Relaxed structures from a DFT study of Cu substituting for Al at the coincidence interface of Al3Sc(111) with N-terminated TiN(111)

They can include metastable forms and reference structures, such as a clean host or a free molecule. Learned potentials proposed many of the starting structures, and made any amorphous part.

A periodic cell (Al53CuN48Sc18Ti36), relaxed in r2SCAN with the first 36 atoms held:
156
Lattice="8.6688 5.0049 0 -8.6688 5.0049 0 2.8896 -1.6683 21.8474" pbc="T T T"
Ti 1.438 -0.829 17.757
Ti -2.889 1.67 17.79
Ti -0.014 1.67 17.79
Ti 2.89 1.67 17.79
Ti 5.765 1.67 17.79
Ti -4.341 4.185 17.79
Ti -1.451 4.177 17.757
Ti 1.438 4.185 17.79
Ti 4.328 4.176 17.757
Ti 7.218 4.185 17.79
Ti 0.001 6.675 17.79
Ti 2.876 6.675 17.79
N 0.024 -0.012 19.089
N 2.853 -0.012 19.089
N -1.451 2.543 19.089
N 4.328 2.543 19.089
N -2.866 4.993 19.089
N -0.037 4.993 19.089
N 2.913 4.993 19.089
N 5.742 4.993 19.089
N 1.438 7.548 19.089
N -4.341 2.508 19.23
N 1.438 2.508 19.23
N 7.218 2.508 19.23
Al 1.438 0.788 20.223
Al -5.83 3.368 20.223
Al -2.852 3.368 20.223
Al -0.051 3.368 20.223
Al 2.928 3.368 20.223
Al 5.728 3.368 20.223
Al 8.707 3.368 20.223
Al -1.451 5.793 20.223
Al 4.328 5.793 20.223
Sc -1.451 0.84 20.412
Sc 4.328 0.84 20.412
Sc 1.438 5.845 20.412
Sc -1.453 0.842 0.827
Al 1.438 0.829 0.842
Al -5.798 3.348 0.839
Al -2.889 3.349 0.846
Al -0.019 3.35 0.843
Al 2.893 3.35 0.843
Al 5.761 3.351 0.84
Sc -4.343 5.845 0.824
Al -1.453 5.835 0.844
Sc 1.435 5.845 0.827
Al 4.327 5.837 0.844
Al 0 8.353 0.845
Al -2.888 1.676 3.223
Al -0.014 1.674 3.219
Al 2.887 1.671 3.209
Sc -7.234 4.177 3.199
Al -4.342 4.18 3.215
Sc -1.451 4.175 3.205
Al 1.435 4.183 3.219
Sc 4.325 4.179 3.2
Al 7.215 4.179 3.215
Al -2.9 6.678 3.213
Al -0.004 6.672 3.225
Al 2.88 6.679 3.212
Al -0.017 0.02 5.579
Sc -4.341 2.513 5.587
Al -1.424 2.534 5.628
Sc 1.446 2.505 5.562
Al 4.32 2.509 5.573
Al -5.789 5.018 5.573
Al -2.91 5.019 5.565
Al -0.013 4.975 5.629
Al 2.866 5.012 5.579
Al 5.779 5.021 5.572
Sc -1.455 7.513 5.587
Al 1.433 7.503 5.569
Al -5.763 3.348 7.937
Al -2.865 3.343 7.929
Al 5.78 3.324 7.936
Al -1.435 5.823 7.932
Al 4.319 5.869 7.94
Al -0.027 8.348 7.938
Al 1.392 0.936 7.954
Al 2.783 3.338 7.95
Cu -0.018 3.35 7.963
Sc 7.198 5.837 7.962
Sc -4.35 5.853 7.951
Sc 1.439 5.871 7.961
Sc -7.232 4.184 10.206
Sc -1.442 4.174 10.222
Sc 4.323 4.177 10.205
Al -2.851 1.648 10.391
Al -0.044 1.651 10.372
Al 2.925 1.652 10.398
Al -4.343 4.232 10.389
Al 1.441 4.225 10.373
Al 7.215 4.235 10.395
Al -2.941 6.658 10.387
Al 0.041 6.657 10.391
Al 2.836 6.656 10.393
N -4.341 2.513 11.379
N 1.436 2.515 11.382
N 7.218 2.513 11.379
N -0.037 0.028 11.528
N 2.913 0.027 11.527
N -1.447 2.475 11.521
N 4.328 2.477 11.528
N -2.924 5.03 11.519
N 0.027 5.03 11.52
N 2.852 5.031 11.527
N 5.801 5.03 11.532
N 1.44 7.484 11.532
Ti 1.437 0.833 12.828
Ti -5.791 3.348 12.829
Ti -2.891 3.347 12.829
Ti -0.01 3.347 12.827
Ti 2.89 3.35 12.828
Ti 5.767 3.347 12.828
Ti 8.669 3.348 12.826
Ti -1.452 5.842 12.829
Ti 4.328 5.839 12.827
Ti -1.45 0.845 12.858
Ti 4.33 0.841 12.857
Ti 1.436 5.844 12.858
N 1.438 -0.827 14.049
N -1.451 4.178 14.048
N 4.328 4.178 14.048
N -2.902 1.678 14.063
N -0.001 1.679 14.063
N 2.878 1.679 14.062
N 5.778 1.678 14.063
N -4.341 4.171 14.063
N 1.439 4.171 14.063
N 7.218 4.172 14.062
N -0.012 6.684 14.063
N 2.888 6.683 14.062
Ti -0.006 0.007 15.308
Ti 2.884 0.007 15.308
Ti -4.339 2.509 15.308
Ti -1.451 2.509 15.308
Ti 1.437 2.51 15.307
Ti 4.329 2.509 15.307
Ti 7.218 2.509 15.308
Ti -2.896 5.012 15.307
Ti -0.006 5.012 15.308
Ti 2.883 5.012 15.309
Ti 5.773 5.012 15.307
Ti 1.438 7.514 15.307
N -1.451 0.841 16.567
N 1.439 0.848 16.553
N 4.328 0.841 16.568
N -5.78 3.34 16.553
N -2.901 3.341 16.553
N -0.001 3.34 16.553
N 2.878 3.339 16.553
N 5.779 3.34 16.553
N 8.657 3.339 16.553
N 1.439 5.846 16.567
N -1.451 5.852 16.553
N 4.328 5.853 16.553

A periodic cell (Al53CuN48Sc18Ti36), relaxed in r2SCAN with the first 36 atoms held:
156
Lattice="8.6688 5.0049 0 -8.6688 5.0049 0 2.8896 -1.6683 21.8474" pbc="T T T"
Ti 1.438 -0.829 17.757
Ti -2.889 1.67 17.79
Ti -0.014 1.67 17.79
Ti 2.89 1.67 17.79
Ti 5.765 1.67 17.79
Ti -4.341 4.185 17.79
Ti -1.451 4.177 17.757
Ti 1.438 4.185 17.79
Ti 4.328 4.176 17.757
Ti 7.218 4.185 17.79
Ti 0.001 6.675 17.79
Ti 2.876 6.675 17.79
N 0.024 -0.012 19.089
N 2.853 -0.012 19.089
N -1.451 2.543 19.089
N 4.328 2.543 19.089
N -2.866 4.993 19.089
N -0.037 4.993 19.089
N 2.913 4.993 19.089
N 5.742 4.993 19.089
N 1.438 7.548 19.089
N -4.341 2.508 19.23
N 1.438 2.508 19.23
N 7.218 2.508 19.23
Al 1.438 0.788 20.223
Al -5.83 3.368 20.223
Al -2.852 3.368 20.223
Al -0.051 3.368 20.223
Al 2.928 3.368 20.223
Al 5.728 3.368 20.223
Al 8.707 3.368 20.223
Al -1.451 5.793 20.223
Al 4.328 5.793 20.223
Sc -1.451 0.84 20.412
Sc 4.328 0.84 20.412
Sc 1.438 5.845 20.412
Sc -1.45 0.839 0.825
Al 1.441 0.828 0.839
Al -5.793 3.348 0.838
Al -2.885 3.347 0.84
Al -0.015 3.348 0.837
Al 2.895 3.348 0.84
Al 5.764 3.348 0.837
Sc -4.339 5.844 0.821
Al -1.449 5.834 0.838
Sc 1.44 5.844 0.825
Al 4.331 5.833 0.838
Al 0.005 8.352 0.84
Al -2.889 1.67 3.211
Al -0.006 1.67 3.206
Al 2.894 1.669 3.209
Sc -7.227 4.174 3.193
Al -4.336 4.179 3.209
Sc -1.446 4.173 3.19
Al 1.442 4.179 3.208
Sc 4.332 4.175 3.193
Al 7.221 4.179 3.213
Al -2.895 6.675 3.207
Al 0.001 6.677 3.211
Al 2.885 6.676 3.211
Al -0.002 0.007 5.569
Sc -4.335 2.506 5.585
Al -1.447 2.501 5.567
Sc 1.439 2.51 5.568
Al 4.333 2.497 5.564
Al -5.772 5.015 5.565
Al -2.895 5.011 5.554
Al 0.003 5.013 5.567
Al 2.885 5.007 5.569
Al 5.781 5.008 5.573
Sc -1.445 7.513 5.585
Al 1.446 7.51 5.571
Al 1.468 0.867 7.923
Al -5.767 3.334 7.941
Al -2.896 3.322 7.925
Al 0.012 3.332 7.94
Al 2.875 3.304 7.925
Al 5.792 3.333 7.943
Sc -4.3 5.824 7.928
Al -1.433 5.857 7.926
Al 0.002 8.345 7.947
Sc -1.435 0.838 7.955
Sc 1.449 5.835 7.955
Al 4.336 5.843 7.95
Cu 2.826 1.709 10.059
Sc 4.307 4.125 10.238
Sc -7.195 4.225 10.238
Sc -1.473 4.192 10.206
Al -0.038 1.685 10.415
Al -4.368 4.233 10.429
Al 1.415 4.204 10.416
Al 7.227 4.238 10.4
Al 2.839 6.643 10.398
Al 5.813 6.643 10.402
Al -2.954 6.68 10.428
Al 0.047 6.666 10.402
N 7.231 2.52 11.388
N 4.328 7.503 11.387
N -0.03 0.04 11.528
N -1.469 2.485 11.532
N 1.373 2.551 11.461
N -2.943 5.041 11.531
N 0.009 5.043 11.532
N 2.844 5.018 11.528
N 5.802 5.027 11.526
N 1.443 7.485 11.526
N 2.924 -0.021 11.578
N 4.378 2.492 11.581
Ti 1.465 0.851 12.79
Ti 4.3 0.857 12.836
Ti -2.899 3.349 12.834
Ti 2.89 3.316 12.789
Ti -0.035 3.36 12.841
Ti 5.789 3.359 12.848
Ti 8.672 3.353 12.834
Ti -1.457 5.847 12.834
Ti 4.326 5.834 12.835
Ti 2.878 8.329 12.847
Ti -1.446 0.849 12.865
Ti 1.436 5.84 12.865
N 1.441 -0.821 14.046
N 4.324 4.173 14.047
N -2.903 1.679 14.066
N 0.002 1.68 14.059
N 2.875 1.68 14.061
N 5.774 1.682 14.066
N -4.345 4.173 14.066
N -1.462 4.184 14.058
N 1.439 4.168 14.059
N 7.225 4.178 14.071
N -0.013 6.684 14.066
N 2.886 6.675 14.071
Ti -0.01 0.007 15.309
Ti 2.883 0.009 15.306
Ti -1.457 2.514 15.314
Ti 1.437 2.511 15.3
Ti 4.325 2.509 15.306
Ti 7.223 2.515 15.316
Ti -2.896 5.012 15.307
Ti -0.014 5.015 15.315
Ti 2.882 5.015 15.31
Ti 5.777 5.013 15.31
Ti 1.439 7.511 15.31
Ti 4.326 7.508 15.315
N -1.45 0.842 16.57
N 1.438 0.849 16.553
N 4.327 0.841 16.569
N -5.78 3.341 16.553
N -2.905 3.341 16.556
N -0.001 3.34 16.552
N 2.876 3.339 16.553
N 5.778 3.341 16.553
N 8.66 3.341 16.557
N 1.438 5.844 16.569
N 4.329 5.849 16.556
N -1.454 5.855 16.556

A slab (Al53CuN48Sc18Ti36), relaxed in r2SCAN with the first 36 atoms held:
156
Lattice="8.6688 5.0049 0 -8.6688 5.0049 0 0 0 33.49" pbc="T T F"
Ti -2.889 1.67 12.505
Ti -0.014 1.67 12.505
Ti 2.89 1.67 12.505
Ti -7.231 4.176 12.472
Ti -4.341 4.185 12.505
Ti -1.452 4.176 12.472
Ti 1.438 4.185 12.505
Ti 4.328 4.176 12.472
Ti 7.217 4.185 12.505
Ti -2.904 6.675 12.505
Ti 0.001 6.675 12.505
Ti 2.876 6.675 12.505
N -1.452 2.543 13.804
N 4.328 2.543 13.804
N -8.645 4.993 13.804
N -5.816 4.993 13.804
N -2.866 4.993 13.804
N -0.037 4.993 13.804
N 2.913 4.993 13.804
N 5.742 4.993 13.804
N 1.438 7.548 13.804
N -4.341 2.508 13.945
N 1.438 2.508 13.945
N -1.451 7.513 13.945
Al -5.83 3.368 14.939
Al -2.852 3.368 14.939
Al -0.051 3.368 14.939
Al 2.928 3.368 14.939
Al 5.728 3.368 14.939
Al -7.231 5.793 14.939
Al -1.451 5.793 14.939
Al 4.328 5.793 14.939
Al 0.038 8.373 14.939
Sc -1.452 0.84 15.127
Sc -4.341 5.845 15.127
Sc 1.438 5.845 15.127
N -0.006 0.004 6.502
N -4.341 2.507 6.503
N -1.451 2.507 6.502
N 1.439 2.507 6.503
N 4.328 2.507 6.502
N -5.786 5.009 6.502
N -2.896 5.009 6.502
N -0.006 5.009 6.502
N 2.884 5.009 6.502
N 5.773 5.009 6.502
N -1.451 7.512 6.503
N 1.439 7.512 6.502
Ti -1.451 0.838 7.33
Ti 1.439 0.838 7.332
Ti -5.786 3.341 7.332
Ti -2.895 3.341 7.332
Ti -0.006 3.341 7.332
Ti 2.884 3.341 7.332
Ti 5.773 3.341 7.332
Ti -4.341 5.843 7.33
Ti -1.451 5.843 7.332
Ti 1.439 5.843 7.33
Ti 4.328 5.843 7.332
Ti -0.006 8.346 7.332
N -2.896 1.673 8.868
N -0.007 1.673 8.868
N 2.884 1.673 8.868
N -7.23 4.176 8.866
N -4.341 4.176 8.868
N -1.451 4.176 8.866
N 1.439 4.176 8.868
N 4.328 4.176 8.866
N 7.218 4.176 8.868
N -2.896 6.678 8.868
N -0.006 6.678 8.868
N 2.883 6.678 8.868
Ti -0.008 0.007 10.025
Ti -4.341 2.508 10.033
Ti -1.451 2.506 10.025
Ti 1.439 2.508 10.033
Ti 4.328 2.506 10.025
Ti -5.783 5.011 10.025
Ti -2.898 5.012 10.024
Ti -0.004 5.011 10.025
Ti 2.882 5.012 10.025
Ti 5.775 5.011 10.025
Ti -1.451 7.513 10.033
Ti 1.439 7.511 10.025
N -1.451 0.84 11.29
N 1.438 0.844 11.277
N -5.782 3.34 11.276
N -2.9 3.34 11.277
N -0.002 3.34 11.276
N 2.879 3.339 11.277
N 5.777 3.34 11.276
N -4.341 5.845 11.29
N -1.451 5.849 11.277
N 1.438 5.845 11.29
N 4.328 5.849 11.277
N -0.01 8.344 11.277
Al -2.907 1.682 17.402
Al 0.005 1.682 17.403
Al 2.873 1.682 17.405
Sc -7.231 4.177 17.386
Al -4.341 4.162 17.399
Sc -1.45 4.176 17.382
Al 1.438 4.163 17.402
Sc 4.328 4.177 17.386
Al -2.884 6.688 17.4
Al -0.017 6.688 17.403
Al 2.893 6.686 17.402
Al -1.451 9.17 17.401
Al -0.002 0.009 19.779
Sc -4.345 2.511 19.75
Al -1.452 2.512 19.772
Sc 1.44 2.508 19.76
Al 4.325 2.516 19.774
Al -5.792 5.012 19.774
Al -2.891 5.009 19.763
Al -0.007 5.012 19.771
Al 2.884 5.007 19.779
Al 5.772 5.014 19.771
Sc -1.455 7.517 19.75
Al 1.436 7.515 19.771
Sc -1.45 0.848 22.132
Al -2.9 3.348 22.127
Al 5.758 3.346 22.135
Al -5.795 3.357 22.134
Al -0.021 3.353 22.125
Sc -4.332 5.843 22.101
Al -1.457 5.848 22.128
Sc 1.436 5.844 22.132
Al 4.324 5.846 22.129
Al -0.009 8.353 22.13
Al 1.463 0.865 22.187
Al 2.876 3.311 22.186
Al -2.871 1.682 24.52
Al 0.011 1.674 24.523
Cu 2.871 1.685 24.502
Sc -1.472 4.193 24.465
Al 1.449 4.169 24.521
Sc 4.328 4.209 24.479
Al 7.207 4.22 24.513
Al -4.387 4.279 24.517
Al -3.002 6.675 24.519
Al 0.001 6.659 24.52
Al 2.843 6.673 24.516
Sc 1.413 9.171 24.479
Sc -4.363 2.538 26.785
Sc 1.416 2.528 26.846
Sc -1.483 7.528 26.785
Al 4.281 2.479 26.897
Al -5.778 5.081 26.888
Al -0.057 0.041 26.96
Al -1.476 2.499 26.973
Al -2.926 5.036 26.968
Al -0.004 5.047 26.968
Al 2.833 5.047 26.957
Al 5.775 5.055 26.961
Al 1.408 7.496 26.963

A slab (Al53CuN48Sc18Ti36), relaxed in r2SCAN with the first 36 atoms held:
156
Lattice="8.6688 5.0049 0 -8.6688 5.0049 0 0 0 33.49" pbc="T T F"
Ti -2.889 1.67 12.505
Ti -0.014 1.67 12.505
Ti 2.89 1.67 12.505
Ti -7.231 4.176 12.472
Ti -4.341 4.185 12.505
Ti -1.452 4.176 12.472
Ti 1.438 4.185 12.505
Ti 4.328 4.176 12.472
Ti 7.217 4.185 12.505
Ti -2.904 6.675 12.505
Ti 0.001 6.675 12.505
Ti 2.876 6.675 12.505
N -1.452 2.543 13.804
N 4.328 2.543 13.804
N -8.645 4.993 13.804
N -5.816 4.993 13.804
N -2.866 4.993 13.804
N -0.037 4.993 13.804
N 2.913 4.993 13.804
N 5.742 4.993 13.804
N 1.438 7.548 13.804
N -4.341 2.508 13.945
N 1.438 2.508 13.945
N -1.451 7.513 13.945
Al -5.83 3.368 14.939
Al -2.852 3.368 14.939
Al -0.051 3.368 14.939
Al 2.928 3.368 14.939
Al 5.728 3.368 14.939
Al -7.231 5.793 14.939
Al -1.451 5.793 14.939
Al 4.328 5.793 14.939
Al 0.038 8.373 14.939
Sc -1.452 0.84 15.127
Sc -4.341 5.845 15.127
Sc 1.438 5.845 15.127
N -0.006 0.004 6.503
N -4.341 2.507 6.504
N -1.451 2.507 6.502
N 1.439 2.507 6.504
N 4.328 2.507 6.503
N -5.786 5.009 6.503
N -2.896 5.009 6.503
N -0.006 5.009 6.503
N 2.884 5.009 6.503
N 5.773 5.009 6.503
N -1.451 7.512 6.504
N 1.439 7.512 6.503
Ti -1.451 0.839 7.33
Ti 1.439 0.838 7.332
Ti -5.785 3.341 7.332
Ti -2.895 3.341 7.332
Ti -0.006 3.341 7.332
Ti 2.884 3.341 7.332
Ti 5.773 3.341 7.332
Ti -4.341 5.843 7.33
Ti -1.451 5.843 7.332
Ti 1.439 5.843 7.33
Ti 4.328 5.843 7.332
Ti -0.006 8.346 7.332
N -2.896 1.673 8.868
N -0.007 1.673 8.868
N 2.884 1.673 8.868
N -7.23 4.176 8.867
N -4.341 4.176 8.868
N -1.451 4.176 8.866
N 1.439 4.176 8.868
N 4.328 4.176 8.867
N 7.218 4.176 8.868
N -2.896 6.678 8.868
N -0.006 6.678 8.868
N 2.883 6.678 8.868
Ti -0.008 0.007 10.025
Ti -4.34 2.508 10.033
Ti -1.451 2.506 10.025
Ti 1.439 2.508 10.033
Ti 4.328 2.506 10.025
Ti -5.783 5.011 10.025
Ti -2.897 5.012 10.024
Ti -0.004 5.011 10.025
Ti 2.882 5.012 10.025
Ti 5.775 5.011 10.025
Ti -1.451 7.513 10.033
Ti 1.439 7.511 10.025
N -1.451 0.84 11.29
N 1.438 0.844 11.277
N -5.782 3.34 11.276
N -2.9 3.34 11.276
N -0.003 3.34 11.276
N 2.879 3.339 11.277
N 5.777 3.34 11.276
N -4.341 5.845 11.29
N -1.451 5.849 11.277
N 1.438 5.845 11.29
N 4.328 5.849 11.277
N -0.01 8.345 11.277
Al -2.907 1.683 17.402
Al 0.004 1.682 17.4
Al 2.873 1.682 17.403
Sc -7.232 4.177 17.384
Al -4.342 4.166 17.399
Sc -1.451 4.177 17.389
Al 1.438 4.165 17.4
Sc 4.328 4.179 17.383
Al -2.887 6.687 17.4
Al -0.017 6.687 17.402
Al 2.893 6.688 17.4
Al -1.453 9.17 17.4
Sc -4.341 2.514 19.75
Al -0.007 0.008 19.771
Al -1.454 2.514 19.776
Sc 1.434 2.512 19.751
Al 4.327 2.515 19.771
Al -5.79 5.012 19.771
Al -2.897 5.013 19.774
Al -0.011 5.013 19.775
Al 2.883 5.014 19.77
Al 5.768 5.013 19.772
Sc -1.454 7.513 19.75
Al 1.437 7.52 19.773
Sc -1.456 0.842 22.135
Al 1.43 0.838 22.125
Al -5.792 3.349 22.127
Al -2.895 3.35 22.136
Al -0.01 3.348 22.143
Al 2.883 3.356 22.123
Al 5.768 3.35 22.128
Al -1.454 5.846 22.139
Sc -4.346 5.852 22.132
Sc 1.437 5.855 22.136
Al 4.326 5.851 22.132
Al -0.009 8.352 22.129
Al -2.882 1.664 24.53
Al -0.035 1.662 24.522
Al 2.887 1.675 24.51
Sc -7.242 4.183 24.468
Al -4.363 4.197 24.519
Sc -1.466 4.189 24.511
Al 1.438 4.215 24.519
Sc 4.32 4.19 24.468
Al 7.209 4.212 24.541
Al -2.92 6.694 24.521
Al 0.013 6.679 24.53
Al 2.853 6.675 24.545
Cu -3.102 5.137 26.551
Sc -4.329 2.525 26.844
Sc 1.445 2.511 26.805
Sc -1.453 7.506 26.843
Al -1.426 2.438 26.907
Al -5.742 5.045 26.929
Al 0.073 5.035 26.904
Al -4.343 7.469 26.932
Al -0.02 0.013 26.989
Al 2.877 5.029 26.988
Al 5.792 5.016 27.006
Al 1.451 7.504 27.008
